Relaxed surfaces of Co2Ni13 (P-1)

Miller indices refer to the conventional cell with roughly a = 4.3 Å, b = 6.1 Å, c = 6.6 Å, alpha = 107.9°, beta = 96.2°, gamma = 90.2°. A slab's termination, or an adsorbate's site, needn't be the most stable one. Unless it was free, the lattice is the bulk crystal's, which may come from another functional.

A (2-10) slab (12 Co and 78 Ni atoms, net moment 81.5 μB), relaxed in r2SCAN:
90
Lattice="6.5051 0 0 -2.3809 12.0844 0 0 0 24.0854" pbc="T T F"
Ni 0 0.008 7.032
Ni 1.826 1.626 7.047
Ni 6.018 2.411 7.035
Ni 3.69 3.222 7.041
Ni 1.374 4.033 7.03
Ni 5.549 4.831 7.031
Ni 3.219 5.642 7.044
Ni 0.895 6.44 7.043
Ni 5.072 7.247 7.043
Ni 0.423 8.85 7.036
Ni 2.293 10.458 7.042
Co 4.163 0.792 7.088
Ni 2.743 8.055 7.051
Ni -1.9 9.669 7.054
Co -0.045 11.279 7.081
Ni 2.776 0.545 9.035
Ni 0.439 1.344 9.027
Ni 4.622 2.161 9.02
Ni 2.301 2.966 9.03
Ni -0.029 3.772 9.017
Co 4.169 4.576 9.02
Ni 1.824 5.382 9.013
Co -0.526 6.178 9.017
Ni 3.679 6.993 9.031
Ni 1.342 7.795 9.033
Ni -0.977 8.603 9.033
Ni 3.203 9.412 9.037
Ni 0.872 10.212 9.023
Ni -1.455 11.023 9.034
Ni 2.721 11.816 9.028
Ni 1.365 0.293 11.044
Ni 5.543 1.09 11.03
Ni 3.224 1.904 11.045
Ni 0.902 2.71 11.027
Ni 5.078 3.512 11.034
Ni 2.752 4.322 11.035
Ni 0.424 5.119 11.028
Ni 4.603 5.925 11.039
Ni 2.273 6.729 11.034
Ni -0.05 7.537 11.032
Ni 4.137 8.348 11.042
Ni 1.806 9.148 11.034
Co -0.507 9.963 11.033
Ni 3.65 10.762 11.043
Co 1.296 11.559 11.038
Ni 4.158 0.825 13.04
Ni 6.018 2.436 13.042
Co 3.706 3.254 13.048
Ni 1.352 4.051 13.042
Ni 0.865 6.465 13.043
Ni 0.398 8.888 13.046
Ni 6.48 0.019 13.059
Ni 1.84 1.639 13.055
Co 5.509 4.851 13.052
Ni 3.195 5.666 13.051
Ni 5.052 7.277 13.054
Ni 2.729 8.084 13.051
Ni 4.577 9.694 13.057
Ni 2.249 10.491 13.05
Ni -0.076 11.301 13.052
Ni 1.798 5.401 15.049
Ni 2.76 0.568 15.065
Ni 0.439 1.385 15.059
Ni 4.607 2.184 15.051
Ni 2.281 2.997 15.058
Ni -0.048 3.791 15.051
Ni 4.129 4.601 15.062
Ni -0.526 6.21 15.052
Ni 3.66 7.018 15.053
Ni 1.323 7.82 15.055
Co -0.977 8.635 15.068
Ni 3.178 9.432 15.073
Co 0.833 10.237 15.065
Ni -1.474 11.042 15.069
Ni 2.701 11.847 15.056
Ni 5.557 1.103 17.038
Co 3.22 1.937 16.998
Co 5.047 3.535 17.004
Ni 2.708 4.355 17.043
Ni 0.396 5.144 17.031
Ni 4.579 5.963 17.049
Ni 2.259 6.758 17.035
Ni -0.07 7.567 17.043
Ni 4.107 8.373 17.043
Ni 1.782 9.172 17.041
Ni 1.312 11.592 17.045
Ni 1.365 0.318 17.051
Ni 0.878 2.721 17.054
Ni -0.547 9.982 17.054
Ni 3.628 10.781 17.056

A (112) slab (12 Co and 78 Ni atoms, net moment 81.2 μB), relaxed in r2SCAN:
90
Lattice="7.391 0 0 -3.6477 10.6396 0 0 0 24.0857" pbc="T T F"
Ni 0.034 0.01 7.04
Ni 4.972 0.024 7.048
Ni 1.271 2.146 7.047
Ni 3.742 2.151 7.043
Ni 6.196 2.157 7.039
Ni 0.043 4.275 7.045
Ni 2.508 4.272 7.029
Ni 4.967 4.274 7.033
Ni 1.287 6.407 7.043
Ni 3.743 6.395 7.044
Ni 2.537 8.527 7.038
Ni 2.503 0.03 7.053
Co -1.179 6.408 7.089
Co -2.388 8.516 7.076
Ni 0.077 8.546 7.058
Ni 0.045 1.437 9.032
Ni 2.506 1.449 9.034
Ni 4.968 1.449 9.028
Ni -1.181 3.567 9.03
Ni 1.29 3.572 9.039
Co 3.741 3.587 9.017
Ni 0.075 5.701 9.026
Co 2.534 5.675 9.012
Ni 4.991 5.694 9.025
Ni -1.147 7.834 9.03
Ni 1.315 7.818 9.033
Ni 3.771 7.821 9.026
Ni 2.552 9.947 9.021
Ni -2.376 9.961 9.026
Ni 0.083 9.963 9.032
Ni 3.744 0.735 11.038
Ni 6.212 0.734 11.037
Co 1.279 0.758 11.045
Co 0.073 2.844 11.019
Ni 2.533 2.868 11.036
Ni 4.999 2.866 11.035
Ni -1.151 4.985 11.031
Ni 1.313 4.994 11.039
Ni 3.776 4.999 11.043
Ni -2.382 7.127 11.033
Ni 0.083 7.112 11.041
Ni 2.548 7.121 11.041
Ni 1.321 9.242 11.031
Ni -1.146 9.254 11.044
Ni 3.783 9.251 11.032
Ni 0.061 0.03 13.049
Ni 2.529 0.029 13.048
Co 4.994 0.006 13.04
Ni 3.771 2.15 13.041
Ni 0.077 4.283 13.044
Ni 2.542 4.292 13.045
Ni -1.151 6.404 13.042
Ni 1.312 6.41 13.047
Ni 1.304 2.162 13.054
Ni 6.233 2.153 13.053
Ni 5.007 4.277 13.052
Ni 3.776 6.418 13.054
Ni -2.374 8.538 13.051
Ni 0.092 8.535 13.05
Co 2.552 8.56 13.067
Ni 1.335 7.832 15.046
Ni 2.542 1.44 15.054
Ni 5.001 1.443 15.06
Ni 0.073 1.456 15.065
Ni -1.146 3.583 15.06
Ni 1.31 3.585 15.052
Ni 3.773 3.569 15.055
Co 0.091 5.729 15.074
Ni 2.55 5.703 15.06
Ni 5.025 5.71 15.06
Co -1.116 7.816 15.068
Ni 3.806 7.837 15.056
Ni -2.343 9.955 15.058
Ni 0.119 9.955 15.052
Ni 2.58 9.967 15.054
Ni 1.3 0.739 17.037
Ni 3.77 0.734 17.033
Ni 6.239 0.754 17.045
Ni 0.088 2.876 17.048
Ni 2.548 2.857 17.028
Co 5.013 2.888 17.01
Ni -1.118 5.009 17.042
Ni 1.338 4.997 17.043
Co 3.804 4.996 16.996
Ni 2.582 7.129 17.041
Ni 3.82 9.247 17.046
Ni -1.117 9.252 17.042
Ni 1.354 9.258 17.039
Ni -2.342 7.13 17.052
Ni 0.117 7.131 17.057

A (03-1) slab (12 Co and 78 Ni atoms, net moment 81.3 μB), relaxed in r2SCAN:
90
Lattice="4.2594 0 0 -2.0683 18.4695 0 0 0 24.0904" pbc="T T F"
Ni 2.12 1.219 7.05
Ni 2.158 3.705 7.039
Ni 0.021 4.952 7.047
Ni 2.15 6.159 7.038
Ni 2.161 8.621 7.05
Ni 0.043 9.853 7.046
Ni 2.169 11.072 7.044
Ni 0.033 12.318 7.039
Ni 0.055 14.761 7.047
Ni 0.046 17.251 7.044
Co 0.01 2.472 7.094
Ni 0.03 7.396 7.062
Ni 2.172 13.523 7.054
Co 2.178 15.993 7.08
Ni 2.174 18.464 7.053
Ni 0.697 1.214 9.034
Ni 2.829 2.453 9.024
Co 0.708 3.675 9.011
Ni 2.849 4.915 9.025
Ni 0.725 6.15 9.036
Ni 2.853 7.382 9.032
Co 0.742 8.639 9.043
Ni 2.873 9.837 9.033
Ni 0.745 11.077 9.032
Ni 2.876 12.306 9.026
Ni 0.745 13.543 9.042
Ni -1.381 14.764 9.035
Ni 0.758 15.993 9.029
Ni -1.371 17.223 9.027
Ni 0.753 18.452 9.028
Ni 3.535 1.213 11.046
Ni 1.405 2.438 11.043
Ni 3.553 3.67 11.033
Ni 1.423 4.894 11.03
Ni 3.548 6.129 11.031
Ni 1.424 7.358 11.045
Ni -0.697 8.594 11.045
Co 1.436 9.805 11.024
Ni -0.685 11.058 11.029
Ni 1.45 12.289 11.036
Ni -0.679 13.52 11.044
Co 1.462 14.767 11.048
Ni -0.669 15.985 11.041
Ni 1.468 17.223 11.039
Ni -0.658 18.452 11.05
Ni 2.124 3.66 13.045
Ni 0.003 4.897 13.045
Ni 0.022 9.817 13.047
Ni 2.151 11.042 13.044
Ni 0.016 12.272 13.041
Ni 0.027 14.739 13.049
Co 2.156 15.957 13.042
Ni 0.038 17.204 13.047
Ni 2.112 1.197 13.062
Co -0.009 2.449 13.067
Ni 2.138 6.126 13.059
Ni 0.004 7.361 13.06
Ni 2.134 8.585 13.058
Ni 2.15 13.501 13.051
Ni 2.168 18.435 13.054
Co 0.685 3.615 15.047
Ni -1.386 17.181 15.048
Ni 0.682 1.177 15.059
Ni 2.814 2.418 15.057
Ni 2.834 4.873 15.058
Ni 0.702 6.104 15.055
Ni 2.838 7.339 15.065
Co 0.718 8.579 15.079
Ni 2.857 9.802 15.066
Ni 0.729 11.041 15.056
Ni 2.865 12.272 15.062
Ni 0.729 13.501 15.064
Ni -1.4 14.731 15.062
Ni 0.739 15.96 15.055
Ni 0.742 18.419 15.064
Ni 3.517 1.183 17.046
Ni 1.384 2.402 17.044
Ni 3.525 3.634 17.04
Ni 1.397 4.859 17.029
Ni 1.406 7.302 17.044
Co 1.416 9.783 16.997
Ni -0.694 11.036 17.041
Ni 1.444 12.26 17.037
Ni -0.688 13.473 17.047
Co 1.44 14.731 17.011
Ni -0.697 15.963 17.043
Ni 1.446 17.201 17.036
Ni 3.537 6.096 17.052
Ni -0.731 8.55 17.051
Ni -0.675 18.406 17.051

A (11-3) slab (12 Co and 78 Ni atoms, net moment 81.3 μB), relaxed in r2SCAN:
90
Lattice="7.391 0 0 -1.1975 10.6462 0 0 0 24.1082" pbc="T T F"
Ni 4.966 5.696 7.05
Ni 3.723 7.796 7.048
Co 0.005 1.425 7.081
Ni 2.465 1.411 7.064
Ni 4.938 1.415 7.061
Co 3.724 3.546 7.11
Ni 1.249 3.559 7.062
Ni 6.19 3.559 7.054
Ni 0.032 5.674 7.058
Ni 2.504 5.681 7.052
Ni 1.277 7.802 7.058
Ni 6.197 7.818 7.062
Ni 0.039 9.924 7.063
Ni 4.962 9.928 7.067
Ni 2.501 9.951 7.056
Ni 4.929 -0.001 9.045
Ni 1.234 2.13 9.033
Ni 3.701 2.125 9.044
Ni 6.159 2.13 9.039
Ni 0.009 4.262 9.046
Ni 2.476 4.261 9.043
Co 4.936 4.264 9.017
Co 1.266 6.392 9.049
Ni 3.718 6.383 9.046
Ni 6.189 6.383 9.04
Ni 0.032 8.512 9.049
Ni 2.491 8.514 9.036
Ni 4.964 8.515 9.043
Ni -1.195 10.636 9.041
Ni 1.269 10.641 9.037
Ni 1.231 0.704 11.039
Ni 6.156 0.705 11.048
Ni -0.004 2.829 11.038
Ni 4.925 2.832 11.049
Ni 3.691 4.959 11.048
Ni 6.155 4.963 11.042
Co 2.464 7.09 11.02
Ni 4.931 7.094 11.049
Ni 3.719 9.218 11.041
Ni 3.694 0.701 11.059
Ni 2.464 2.836 11.055
Ni 1.227 4.957 11.062
Ni 0.008 7.091 11.051
Ni 1.251 9.217 11.051
Co 6.184 9.219 11.068
Ni 6.156 3.542 13.046
Ni 3.689 7.799 13.05
Co 0.001 9.926 13.04
Ni -0.017 1.409 13.057
Ni 2.452 1.406 13.06
Co 4.919 1.41 13.088
Ni 1.228 3.536 13.066
Ni 3.692 3.54 13.06
Ni -0.004 5.671 13.071
Ni 2.458 5.667 13.06
Ni 4.919 5.664 13.053
Ni 1.227 7.795 13.06
Ni 6.152 7.795 13.069
Ni 2.466 9.928 13.067
Ni 4.934 9.929 13.057
Ni 1.194 2.117 15.068
Ni 3.665 2.117 15.062
Co 6.116 2.107 15.059
Ni -0.017 4.238 15.063
Co 2.447 4.235 15.091
Ni 4.907 4.239 15.065
Ni 1.224 6.369 15.069
Ni 3.682 6.374 15.064
Ni 6.148 6.37 15.075
Ni -0.011 8.51 15.067
Ni 2.454 8.5 15.063
Ni 4.917 8.505 15.071
Ni 1.221 10.631 15.066
Ni 3.694 10.631 15.072
Ni 6.153 10.634 15.059
Ni 1.186 0.682 17.046
Ni 6.106 0.697 17.05
Ni -0.04 2.825 17.05
Ni 6.134 4.94 17.046
Co 3.659 4.953 16.998
Co -0.013 7.074 17.027
Ni 2.445 7.084 17.047
Ni 4.918 7.088 17.044
Ni 1.224 9.218 17.041
Ni 6.146 9.222 17.045
Ni 3.66 0.703 17.06
Ni 2.417 2.803 17.058
Ni 4.879 2.819 17.057
Ni 1.193 4.941 17.055
Ni 3.684 9.195 17.052
